Relaxed surfaces of Lu2Pt (Pnma)

Miller indices refer to the conventional cell with roughly a = 6.9 Å, b = 4.7 Å, c = 8.5 Å. A slab's termination, or an adsorbate's site, needn't be the most stable one. Unless it was free, the lattice is the bulk crystal's, which may come from another functional.

A (001) slab (8 Lu and 4 Pt atoms), relaxed in RPBE:
12
Lattice="4.7343 0 0 0 7.1009 0 0 0 22.4886" pbc="T T F"
Lu 1.184 3.407 7.644
Lu 3.551 6.172 8.315
Pt 3.551 1.873 8.42
Pt 1.184 5.258 9.744
Lu 1.184 1.023 9.876
Lu 3.551 3.569 10.499
Lu 3.551 0.019 11.989
Lu 1.184 4.574 12.612
Pt 1.184 1.708 12.745
Pt 3.551 5.423 14.068
Lu 3.551 2.622 14.174
Lu 1.184 6.958 14.845

A (001) slab with C added as an adsorbate (1 C, 16 Lu and 8 Pt atoms), relaxed in RPBE with the first 12 atoms held:
25
Lattice="4.7343 7.1009 0 -4.7343 7.1009 0 0 0 22.4886" pbc="T T F"
Lu 1.184 3.407 6.394
Lu 1.184 10.508 6.394
Lu -1.184 6.172 7.065
Lu 3.551 6.172 7.065
Pt -1.184 1.873 7.17
Pt -1.184 8.974 7.17
Pt 1.184 5.258 8.494
Pt 1.184 12.359 8.494
Lu -3.551 8.124 8.626
Lu 1.184 8.124 8.626
Lu -1.184 3.569 9.249
Lu -1.184 10.67 9.249
Lu 3.551 7.168 10.76
Lu -1.184 7.266 10.843
Pt 1.083 1.844 11.334
Pt 1.284 8.945 11.334
Lu 1.21 4.662 11.378
Lu 1.157 11.762 11.378
Pt -1.184 5.439 12.797
Lu -1.184 2.687 12.876
Pt 3.551 5.518 12.884
Lu -1.184 9.658 13.051
Lu -3.458 7.203 13.592
Lu 1.091 7.203 13.592
C -1.184 7.503 13.656

A (001) slab with C added as an adsorbate (1 C, 16 Lu and 8 Pt atoms), relaxed in RPBE with the first 12 atoms held:
25
Lattice="4.7343 7.1009 0 -4.7343 7.1009 0 0 0 22.4886" pbc="T T F"
Lu 1.184 3.407 6.394
Lu 1.184 10.508 6.394
Lu -1.184 6.172 7.065
Lu 3.551 6.172 7.065
Pt -1.184 1.873 7.17
Pt -1.184 8.974 7.17
Pt 1.184 5.258 8.494
Pt 1.184 12.359 8.494
Lu -3.551 8.124 8.626
Lu 1.184 8.124 8.626
Lu -1.184 3.569 9.249
Lu -1.184 10.67 9.249
Lu -1.235 7.329 10.777
Lu 3.602 7.329 10.777
Pt 1.184 8.894 11.228
Pt 1.184 1.995 11.416
Lu 1.184 4.905 11.435
Lu 1.184 11.699 11.661
Pt -1.142 5.792 12.951
Pt 3.51 5.792 12.951
Lu -1.227 2.9 13.111
Lu -1.14 10 13.111
C 1.184 9.887 13.344
Lu -3.551 7.305 13.54
Lu 1.184 7.556 13.671

A (001) slab with C added as an adsorbate (1 C, 16 Lu and 8 Pt atoms), relaxed in RPBE with the first 12 atoms held:
25
Lattice="4.7343 7.1009 0 -4.7343 7.1009 0 0 0 22.4886" pbc="T T F"
Lu 1.184 3.407 6.394
Lu 1.184 10.508 6.394
Lu -1.184 6.172 7.065
Lu 3.551 6.172 7.065
Pt -1.184 1.873 7.17
Pt -1.184 8.974 7.17
Pt 1.184 5.258 8.494
Pt 1.184 12.359 8.494
Lu -3.551 8.124 8.626
Lu 1.184 8.124 8.626
Lu -1.184 3.569 9.249
Lu -1.184 10.67 9.249
Lu 3.551 6.837 10.626
Lu -1.184 7.054 10.825
Lu 1.189 4.495 11.348
Lu 1.178 11.595 11.348
C -1.183 11.687 11.434
Pt -3.532 8.686 11.456
Pt 1.165 8.686 11.456
Lu -1.184 2.258 12.886
Pt -1.184 5.212 12.858
Lu -1.184 9.959 12.871
Pt 3.551 5.963 13.21
Lu -3.336 6.966 13.66
Lu 0.969 6.966 13.66

A (001) slab with O added as an adsorbate (16 Lu, 1 O and 8 Pt atoms), relaxed in RPBE with the first 12 atoms held:
25
Lattice="4.7343 7.1009 0 -4.7343 7.1009 0 0 0 22.4886" pbc="T T F"
Lu 1.184 3.407 6.394
Lu 1.184 10.508 6.394
Lu -1.184 6.172 7.065
Lu 3.551 6.172 7.065
Pt -1.184 1.873 7.17
Pt -1.184 8.974 7.17
Pt 1.184 5.258 8.494
Pt 1.184 12.359 8.494
Lu -3.551 8.124 8.626
Lu 1.184 8.124 8.626
Lu -1.184 3.569 9.249
Lu -1.184 10.67 9.249
Lu -1.184 7.117 10.685
Lu 3.551 7.072 10.67
Lu 1.253 4.584 11.381
Lu 1.114 11.685 11.381
Pt -3.505 8.789 11.466
Pt 1.138 8.789 11.466
Pt -1.184 5.148 12.591
Lu -1.184 2.402 12.874
Pt 3.551 5.601 12.901
Lu -1.184 9.822 13.019
Lu -2.999 7.09 13.709
Lu 0.632 7.09 13.708
O -1.183 8.115 14.319

A (001) slab with O added as an adsorbate (16 Lu, 1 O and 8 Pt atoms), relaxed in RPBE with the first 12 atoms held:
25
Lattice="4.7343 7.1009 0 -4.7343 7.1009 0 0 0 22.4886" pbc="T T F"
Lu 1.184 3.407 6.394
Lu 1.184 10.508 6.394
Lu -1.184 6.172 7.065
Lu 3.551 6.172 7.065
Pt -1.184 1.873 7.17
Pt -1.184 8.974 7.17
Pt 1.184 5.258 8.494
Pt 1.184 12.359 8.494
Lu -3.551 8.124 8.626
Lu 1.184 8.124 8.626
Lu -1.184 3.569 9.249
Lu -1.184 10.67 9.249
Lu -1.238 7.402 10.882
Lu 3.606 7.402 10.882
Pt 1.184 2.077 11.159
Lu 1.184 4.991 11.266
Pt 1.184 8.98 11.325
Lu 1.184 11.791 11.521
Pt -1.141 5.67 12.939
Pt 3.508 5.67 12.939
Lu -0.617 2.88 13.239
Lu -1.75 9.981 13.239
Lu 1.184 7.36 13.547
Lu -3.551 7.155 13.785
O 1.184 2.113 14.271

A (001) slab (16 Lu and 8 Pt atoms), relaxed in RPBE with the first 12 atoms held:
24
Lattice="4.7343 7.1009 0 -4.7343 7.1009 0 0 0 22.4886" pbc="T T F"
Lu 1.184 3.407 6.394
Lu 1.184 10.508 6.394
Lu -1.184 6.172 7.065
Lu 3.551 6.172 7.065
Pt -1.184 1.873 7.17
Pt -1.184 8.974 7.17
Pt 1.184 5.258 8.494
Pt 1.184 12.359 8.494
Lu -3.551 8.124 8.626
Lu 1.184 8.124 8.626
Lu -1.184 3.569 9.249
Lu -1.184 10.67 9.249
Lu -1.184 7.121 10.736
Lu 3.551 7.121 10.735
Lu 1.184 4.579 11.356
Lu 1.183 11.68 11.356
Pt -3.55 8.814 11.485
Pt 1.183 8.814 11.485
Pt -1.184 5.422 12.813
Pt 3.551 5.423 12.813
Lu -1.184 2.619 12.919
Lu -1.184 9.721 12.92
Lu -3.55 6.958 13.586
Lu 1.183 6.958 13.586
